Relaxed structures: amorphous Zn54Ge30Si10Ga6 oxide

A learned potential made each cell by melting and quenching, and DFT then relaxed it at 0 K.

A cell of the glass, with its volume free (Ga2Ge12O57Si4Zn22), relaxed in r2SCAN+rVV10:
97
Lattice="10.6167 0 0 0 10.6167 0 0 0 10.6167" pbc="T T T"
Zn 2.919 6.48 0.063
O 6.339 4.096 0.294
O 8.545 1.717 0.398
O 4.907 6.333 0.386
O 0.049 7.63 0.409
O 3.802 3.839 0.835
Ge 5.21 10.501 0.844
Si 5.047 4.83 0.977
Zn 2.152 10.097 1.042
O 2.382 1.46 1.067
O 9.176 9.529 1.247
Zn 7.07 2.66 1.443
O 10.36 5.008 1.381
O 7.776 6.34 1.491
O 6.434 9.353 1.454
O 5.445 1.523 1.598
Ge 1.024 2.482 1.558
Zn 6.102 7.435 1.638
Ge 9.107 0.576 1.678
O 3.866 9.908 1.784
Ga 3.751 2.391 1.972
O 2.617 6.318 1.975
Ge 10.316 8.45 2.091
O 10.521 1.379 2.311
O 1.32 9.039 2.504
O 1.843 3.411 2.748
O 8.121 3.72 2.675
O 5.045 5.089 2.67
Ge 8.881 5.401 2.684
O 7.899 0.904 2.888
Zn 1.208 5.261 2.856
O 9.759 7.08 3.035
Si 3.776 6.208 3.115
O 4.684 7.549 3.259
Zn 6.854 9.949 3.265
Zn 3.858 9.273 3.573
O 9.953 9.589 3.812
O 3.978 2.398 3.858
O 10.206 4.9 4.005
Zn 8.489 2.378 4.097
O 7.535 5.666 4.123
Zn 6.192 4.263 4.231
O 2.915 5.628 4.346
Ge 1.022 9.558 4.439
O 7.321 8.607 4.499
O 2.592 10.369 4.479
O 5.381 10.386 4.574
O 6.585 2.419 4.74
Ge 5.126 1.502 4.882
Zn 3.174 3.864 4.978
Zn 10.552 6.583 5.012
O 1.315 7.898 5.085
Ge 7.355 7.022 5.184
Zn 9.044 9.173 5.436
O 9.637 2.322 5.543
Zn 10.436 3.917 5.827
O 4.973 4.381 5.778
O 5.762 7.019 5.963
O 8.878 7.177 6.08
O 0.55 10.32 6.069
Zn 5.317 9.09 6.166
Zn 2.438 0.04 6.533
O 4.345 1.382 6.464
Zn 9.78 0.879 6.748
O 2.338 3.465 6.705
O 0.345 5.453 6.742
Zn 2.224 7.698 6.8
O 8.349 10.076 6.931
Ge 5.04 5.678 6.963
O 3.523 9.124 7
O 3.46 6.246 7.502
Ge 3.47 2.429 7.621
Zn 1.917 5.067 7.862
Zn 9.734 6.567 7.88
O 6.007 8.866 7.959
O 6.307 5.351 8.12
O 0.686 7.858 8.128
O 2.394 1.174 8.201
Ge 7.658 9.24 8.334
O 9.745 1.471 8.606
O 4.372 3.419 8.676
O 7.293 2.426 8.759
Zn 4.166 9.199 8.843
O 8.521 7.826 8.91
Ga 6.153 3.775 9.035
Zn 0.899 1.346 9.352
Si 8.323 1.39 9.382
O 9.554 5.252 9.487
O 7.757 10.498 9.545
Ge 0.956 8.5 9.72
O 4.772 0.065 9.832
O 1.563 5.31 9.809
O 2.715 8.286 9.998
O 0.821 10.198 10.203
Si 0.149 4.734 10.423
Zn 8.679 6.794 10.505
O 0.474 3.056 10.551

A cell of the glass, with its volume free (Ga2Ge13O59Si4Zn22), relaxed in r2SCAN+rVV10:
100
Lattice="10.7599 0 0 0 10.7599 0 0 0 10.7599" pbc="T T T"
Zn 5.818 5.561 0.042
O 10.429 3.774 0.141
Ge 1.048 4.98 0.176
Ge 7.709 7.947 0.242
Zn 10.574 1.879 0.316
O 5.983 7.495 0.435
O 0.008 6.408 0.47
O 9.388 0.32 0.645
Zn 8.618 4.468 0.821
O 1.324 8.862 0.76
Zn 5.95 2.953 1.349
O 2.319 5.012 1.291
O 6.111 0.955 1.483
Ge 2.706 1.268 1.505
Ga 8.016 1.035 1.649
O 8.759 8.415 1.6
Zn 10.742 9.998 1.621
O 0.996 1.211 1.752
O 7.973 2.817 1.924
O 5.56 4.775 1.907
O 3.812 2.465 2.144
Zn 2.616 8.745 2.16
O 3.52 10.58 2.226
O 8.68 5.431 2.517
Zn 9.843 6.928 2.549
Ge 5.159 0.23 2.758
Zn 2.902 4.064 2.774
O 5.87 9.329 2.966
Zn 7.839 8.905 3.242
O 8.189 0.128 3.297
O 0.995 9.643 3.33
Zn 8.585 3.959 3.638
Ge 5.818 5.173 3.571
O 0.899 6.733 3.578
O 3.413 8.084 3.831
O 6.203 6.856 3.928
O 1.407 3.863 4.069
O 4.069 5.166 4.13
O 9.66 2.49 4.175
O 9.142 8.03 4.214
Ge 5.101 8.21 4.154
O 5.129 0.884 4.351
O 6.734 4.043 4.548
Ge 8.902 1.012 4.639
Ge 0.774 5.362 4.638
Ge 1.122 10.626 4.786
O 1.914 1.426 4.937
Zn 1.546 8.022 4.921
O 9.904 5.228 5.276
O 10.234 0.148 5.369
Zn 0.444 2.698 5.395
Zn 3.68 1.616 5.605
Ga 9.338 7.052 5.693
O 5.724 8.855 5.687
Zn 6.242 10.692 5.758
O 7.713 1.225 5.906
Ge 3.668 5.003 5.863
O 1.806 9.609 6.025
O 1.977 5.54 6.068
Zn 6.238 2.946 6.151
O 4.201 3.416 6.223
O 0.203 7.552 6.436
O 7.938 6.473 6.694
O 5.259 1.169 6.845
O 4.517 6.238 6.824
Zn 6.424 7.473 6.872
O 10.159 3.055 7.028
Zn 8.733 4.709 7.221
Zn 0.231 9.287 7.496
Zn 9.261 1.442 7.6
O 7.154 3.644 7.733
Zn 1.131 6.343 7.85
O 9.531 10.398 7.96
O 3.104 1.383 8.083
Si 4.697 1.029 8.367
O 9.973 5.588 8.462
Si 4.276 6.611 8.463
Zn 0.309 3.585 8.642
O 2.844 7.387 8.571
O 5.471 7.775 8.579
O 4.877 10.297 8.894
O 1.75 10.054 8.956
O 0.512 7.846 9.116
Si 2.065 0.867 9.231
O 5.472 2.139 9.239
Si 6.946 2.853 9.165
O 1.613 4.855 9.25
O 0.703 1.717 9.287
O 8.137 1.748 9.275
O 4.56 5.393 9.405
O 8.803 8.318 9.595
Zn 8.579 10.396 9.6
Ge 9.799 6.825 9.734
Ge 2.042 8.545 9.888
Ge 5.303 8.945 10.01
O 6.889 3.833 10.47
O 6.896 9.641 10.519
O 2.985 1.048 10.56
O 8.222 6.196 10.577
O 3.687 8.678 10.736

A cell of the glass, with its volume free (Ga4Ge12O60Si4Zn22), relaxed in r2SCAN+rVV10:
102
Lattice="10.864 0 0 0 10.864 0 0 0 10.864" pbc="T T T"
O 9.024 7.192 0.119
Zn 3.731 7.265 0.058
O 9.447 10.451 0.055
O 3.922 0.134 0.513
O 5.41 2.843 0.539
O 2.61 5.816 0.567
O 0.054 1.751 0.729
Zn 5.34 9.803 0.924
O 2.648 2.936 1.037
O 8.444 2.293 1.225
O 1.243 9.762 1.173
O 9.106 5.075 1.255
Ga 10.686 0.022 1.435
O 4.08 8.395 1.551
Zn 6.613 1.804 1.662
O 6.77 10.776 1.721
Ge 1.205 2.439 1.828
O 8.38 8.779 1.821
Ge 8.866 6.885 1.893
Zn 4.167 2.503 2.074
Ge 8.464 3.749 2.164
Zn 2.585 5.008 2.322
O 10.469 6.987 2.583
O 0.911 3.992 2.704
O 6.801 3.644 2.768
Zn 5.77 5.227 2.849
O 7.54 6.367 2.935
O 9.624 0.121 2.95
O 1.289 1.115 3.037
Ge 7.955 10.391 2.984
Ge 3.643 7.923 3.189
O 4.096 4.207 3.322
O 2.211 6.824 3.333
O 4.446 1.153 3.448
O 4.95 6.816 3.541
O 9.182 3.643 3.795
Zn 2.8 0.173 3.983
O 7.297 1.039 4.03
Ge 0.579 7.275 3.984
Zn 6.611 7.699 4.001
O 3.602 9.281 4.246
O 7.631 9.26 4.228
Ga 0.034 4.102 4.294
Zn 10.685 0.791 4.46
O 0.521 8.824 4.656
Ge 5.654 1.109 4.752
Zn 7.716 3.131 4.996
O 0.138 5.814 5.04
Ga 4.326 3.957 5.21
O 0.275 2.659 5.373
O 5.802 2.788 5.365
O 2.862 3.01 5.616
O 1.819 0.558 5.713
O 6.123 7.934 5.885
O 5.187 0.035 6.023
O 9.984 0.128 6.114
Zn 7.637 9.229 6.136
Si 1.648 2.143 6.153
Zn 4.508 9.001 6.221
Zn 0.959 9.67 6.328
O 7.914 4.892 6.408
O 4.751 5.25 6.439
Zn 9.595 5.967 6.369
Zn 6.435 6.184 6.486
O 8.973 7.848 6.59
O 8.393 2.319 6.724
O 2.763 8.545 6.869
Si 8.952 0.823 7.144
O 7.667 10.722 7.282
O 1.368 2.373 7.728
Ga 7.823 3.708 7.883
Zn 5.852 0.175 8.022
O 0.548 8.927 8.143
Si 8.811 7.574 8.182
O 5.343 9.159 8.275
Zn 4.588 5.06 8.354
O 9.709 6.244 8.404
O 7.207 7.133 8.413
Ge 2.087 8.106 8.4
O 9.748 1.061 8.582
O 4.532 1.523 8.705
O 6.177 3.844 8.748
O 2.075 6.368 8.693
Zn 10.773 2.878 8.837
Zn 2.723 1.969 9.098
Si 5.989 7.986 9.144
O 8.933 8.914 9.078
Zn 10.721 10.358 9.232
O 8.991 3.58 9.284
O 3.277 3.963 9.275
O 4.956 6.771 9.504
O 6.951 1.227 9.632
O 1.643 0.403 9.665
Ge 5.659 2.408 9.723
Ge 2.08 5.058 9.927
O 2.789 8.719 9.933
O 0.53 4.311 10.074
Zn 9.643 5.288 10.156
Zn 8.731 1.639 10.285
O 6.619 8.712 10.535
Ge 8.451 8.922 10.844
Ge 2.453 10.258 10.853

A cell of the glass, with its volume free (Ga2Ge12O57Si4Zn22), relaxed in r2SCAN+rVV10:
97
Lattice="10.6757 0 0 0 10.6757 0 0 0 10.6757" pbc="T T T"
O 3.688 6.363 0.079
Si 10.427 4.354 0.296
Zn 7.407 9.595 0.649
O 3.583 3.459 0.68
Zn 10.033 7.377 0.737
Ge 4.114 7.92 0.71
Zn 5.059 1.996 0.754
O 2.184 0.14 0.878
Zn 7.569 3.495 0.858
Zn 4.791 4.935 0.959
O 0.704 3.368 1.166
O 5.865 7.964 1.182
O 8.062 1.502 1.299
O 9.782 5.545 1.272
Zn 1.268 9.131 1.453
Ge 2.289 3.568 1.846
O 3.043 8.246 2.068
O 5.753 3.019 2.223
O 4.696 0.341 2.252
Ge 2.978 0.597 2.453
O 0.029 8.05 2.517
Si 8.575 0.779 2.616
O 7.861 9.908 2.577
O 2.385 5.09 2.696
O 8.059 3.996 2.83
O 5.182 5.712 2.8
Ge 6.078 7.187 2.824
O 10.134 0.666 2.868
O 2.492 2.184 2.938
O 7.818 7.02 2.891
Ga 8.947 5.544 2.976
Zn 1.181 6.595 3.19
Zn 6.005 10.285 3.453
Ge 6.799 3.039 3.596
Zn 9.099 8.585 3.623
O 2.157 10.156 3.555
O 5.239 8.4 3.752
O 7.662 1.455 3.884
O 10.471 5.388 3.944
Ga 3.331 8.661 3.988
Zn 3.7 5.443 4.105
Zn 0.416 0.359 4.44
O 2.533 7.1 4.564
O 1.129 3.272 5.028
O 6.227 3.554 5.131
O 9.189 7.428 5.198
O 6.415 10.075 5.314
O 9.507 10.063 5.272
Ge 10.611 4.494 5.447
O 3.793 2.068 5.602
O 9.03 3.791 5.733
O 3.757 9.554 5.662
Zn 7.96 0.499 5.787
O 3.795 4.817 5.864
O 1.277 0.777 6.088
Ge 2.133 2.329 6.13
Ge 4.796 3.433 6.187
Ge 9.793 8.587 6.313
Si 5.285 9.366 6.27
Zn 1.987 6.845 6.432
O 5.42 7.73 6.488
O 0.626 5.473 6.725
O 0.846 8.493 6.682
Zn 2.224 9.868 6.836
O 7.911 1.725 7.184
Si 8.684 3.147 7.236
O 5.403 2.846 7.724
O 5.489 10.093 7.69
O 2.102 2.777 7.826
O 8.956 8.83 7.838
O 10.154 2.918 7.881
O 7.817 4.278 8.036
Ge 4.871 6.941 7.997
O 3.089 7.091 8.03
Zn 0.9 4.245 8.234
O 5.172 5.238 8.166
Zn 0.634 1.367 8.413
Zn 7.144 9.182 8.495
O 2.046 10.576 8.609
Zn 5.892 1.092 8.658
Ge 6.287 4.05 8.893
O 6.02 7.684 9.105
Zn 10.152 9.249 9.351
O 10.211 0.431 9.625
Zn 2.016 6.756 9.692
O 7.227 10.643 9.775
O 4.338 1.077 9.941
O 0.678 5.189 9.884
O 6.486 2.626 9.989
Ge 3.089 10.598 9.973
Zn 8.667 1.41 10.07
O 3.799 9.006 10.088
Zn 7.192 6.786 10.334
O 9.207 3.47 10.435
O 0.818 8.176 10.373
O 6.519 5.046 10.581
O 8.497 8.133 10.597

A cell of the glass, with its volume free (Ga2Ge12O57Si4Zn22), relaxed in r2SCAN+rVV10:
97
Lattice="10.744 0 0 0 10.744 0 0 0 10.744" pbc="T T T"
O 0.725 8.628 0.041
O 5.186 3.816 0.161
Ge 9.693 8.769 0.189
O 5.371 1.115 0.417
O 8.255 0.912 0.515
O 1.356 5.428 0.71
O 8.904 7.35 0.808
Zn 1.232 10.489 1.09
Ge 5.161 5.2 1.226
Zn 4.159 8.45 1.198
O 3.316 10.356 1.186
O 4.015 6.51 1.303
O 6.839 5.762 1.367
O 7.254 9.577 1.448
Zn 10.55 4.484 1.458
O 9.965 9.946 1.51
Ge 4.334 0.968 1.85
Zn 7.234 7.68 2.116
Zn 1.735 6.556 2.183
Ge 8.468 10.662 2.21
O 10.555 2.708 2.349
O 3.392 2.326 2.43
O 5.247 4.474 2.867
O 10.702 5.839 2.894
O 2.39 8.207 2.947
O 5.304 8.334 2.9
O 1.546 0.023 3.024
O 8.103 1.417 3.068
O 5.408 0.44 3.155
Zn 1.434 1.912 3.19
Zn 7.094 4.795 3.355
O 2.842 5.473 3.606
Zn 4.077 6.898 3.633
Ge 9.401 2.423 3.672
O 7.663 6.65 3.708
O 8.714 9.686 3.716
Ga 3.699 3.759 3.795
Si 2.104 9.517 3.89
Zn 9.554 6.795 4.123
Ge 5.202 9.692 4.051
O 8.593 3.905 4.189
Zn 1.068 4.982 4.322
O 1.93 3.242 4.463
O 3.549 9.798 4.661
O 10.443 1.656 4.818
O 0.955 9.283 5.024
Si 8.188 9.535 5.222
O 6.53 9.58 5.225
O 4.817 3.593 5.289
Zn 6.884 7.078 5.428
O 4.933 7.271 5.363
O 0.041 6.077 5.602
O 8.795 8.062 5.66
Zn 0.018 0.062 5.929
Zn 9.051 4.598 5.996
Zn 1.014 7.729 6.074
Zn 1.139 2.625 6.198
O 7.344 5.388 6.386
O 8.815 10.483 6.394
O 2.614 6.795 6.621
Si 4.17 7.095 6.797
Ge 4.264 3.987 6.864
O 10.425 3.783 6.957
O 2.547 3.899 7.029
O 1.179 0.971 7.088
Zn 1.149 5.249 7.157
O 4.914 5.691 7.412
O 7.185 7.75 7.626
Zn 9.149 8.241 7.687
O 4.545 8.332 7.775
O 0.347 8.234 7.853
Ge 6.831 5.936 8.017
Zn 8.362 0.235 8.23
O 5.059 3.149 8.197
O 9.148 1.841 8.812
Zn 9.754 3.986 8.753
Zn 1.447 1.042 8.9
O 8.146 5.157 8.909
Ge 5.931 8.465 8.878
O 6.665 10.21 8.863
O 0.521 5.437 8.979
O 2.357 9.949 9.053
Ge 1.504 8.461 9.163
O 9.066 9.305 9.397
O 2.997 4.573 9.59
O 6.155 6.749 9.568
O 2.495 7.08 9.577
Ge 4.074 3.219 9.678
O 3.149 1.752 9.752
Si 1.823 5.608 9.926
Zn 3.897 10.683 9.943
O 5.153 9.135 10.398
Ge 9.586 1.848 10.516
O 0.447 1.088 10.603
Zn 7.982 5.948 10.598
O 9.605 3.612 10.734
Ga 6.648 10.598 10.724

A cell of the glass, with its volume free (Ga2Ge12O59Si5Zn22), relaxed in r2SCAN+rVV10:
100
Lattice="10.7983 0 0 0 10.7983 0 0 0 10.7983" pbc="T T T"
Zn 10.719 3.177 0.347
Ge 5.772 5.563 0.254
O 0.751 4.903 0.489
O 3.969 6.142 0.589
O 9.322 0.27 0.659
O 5.92 3.971 0.817
O 4.869 8.623 1.131
Zn 10.259 6.137 1.179
O 2.642 0.207 1.28
O 6.645 6.648 1.291
Ge 6.723 8.445 1.25
O 2.341 7.987 1.392
Zn 4.663 10.648 1.421
Zn 2.257 4.467 1.526
O 6.676 10.262 1.535
Si 3.857 7.468 1.65
O 10.1 2.724 2.182
O 8.767 5.628 2.434
Zn 9.744 0.797 2.515
O 1.986 2.824 2.519
O 0.113 7.123 2.737
Ge 1.179 8.511 2.69
O 7.701 8.358 2.786
O 0.071 9.846 2.751
Zn 2.942 1.213 2.935
Zn 8.843 3.831 3.12
O 4.484 7.018 3.055
O 4.865 0.812 3.161
O 2.321 5.425 3.318
Ge 8.148 6.823 3.542
Zn 6.543 10.558 3.472
Ge 0.701 3.005 3.735
O 8.363 0.296 3.909
O 4.906 4.367 4.035
O 2.274 8.502 4.039
Ge 3.83 5.757 4.091
O 0.08 1.387 4.21
Zn 0.593 5.959 4.228
Zn 9.459 9.445 4.172
O 7.452 3.31 4.347
O 10.431 4.308 4.281
O 6.881 6.01 4.497
O 2.61 0.447 4.746
Si 6.383 4.448 4.732
O 9.107 7.606 4.818
Zn 4.483 0.666 5.124
O 5.615 9.733 5.075
O 1.843 3.223 5.179
Zn 7.672 1.405 5.347
Ge 0.999 0.395 5.388
O 3.821 6.558 5.7
Ga 2.393 7.924 5.741
O 10.732 9.846 5.714
O 5.837 1.703 6.013
O 0.952 6.734 6.039
O 6.111 4.555 6.364
Zn 5.675 6.448 6.552
Zn 9.756 7.095 6.552
Si 1.547 2.85 6.717
Ge 6.299 9.664 6.67
O 7.806 10.545 6.71
O 0.821 1.393 6.845
O 2.603 9.299 6.881
Ga 6.18 2.923 7.29
O 6.455 7.988 7.301
Zn 9.594 10.127 7.267
O 3.009 2.767 7.442
O 8.098 2.59 7.486
O 0.638 3.96 7.497
Zn 1.444 5.715 7.638
O 8.814 5.833 7.634
Zn 9.565 4.175 7.904
O 5.149 10.311 7.887
O 9.75 8.388 8.094
Ge 3.497 9.764 8.3
O 3.15 5.337 8.6
O 9.61 0.627 8.795
O 5.278 3.349 8.817
Ge 3.532 3.658 8.844
Si 8.581 1.951 8.942
O 1.089 7.08 9.019
O 2.53 0.193 9.054
Zn 8.119 6.669 9.212
Zn 5.753 8.113 9.189
O 3.863 8.327 9.261
O 6.216 6.132 9.435
Si 10.608 7.983 9.423
O 9.401 3.16 9.639
O 7.268 1.466 9.728
Zn 2.776 6.827 9.876
O 0.384 9.353 10.116
Ge 10.598 0.18 10.293
O 7.229 8.719 10.311
O 2.958 3.013 10.389
O 9.612 7.139 10.408
O 0.905 1.499 10.539
O 4.622 0.924 10.586
Ge 2.803 1.135 10.563
Zn 5.751 2.425 10.575
Zn 7.57 10.65 10.669
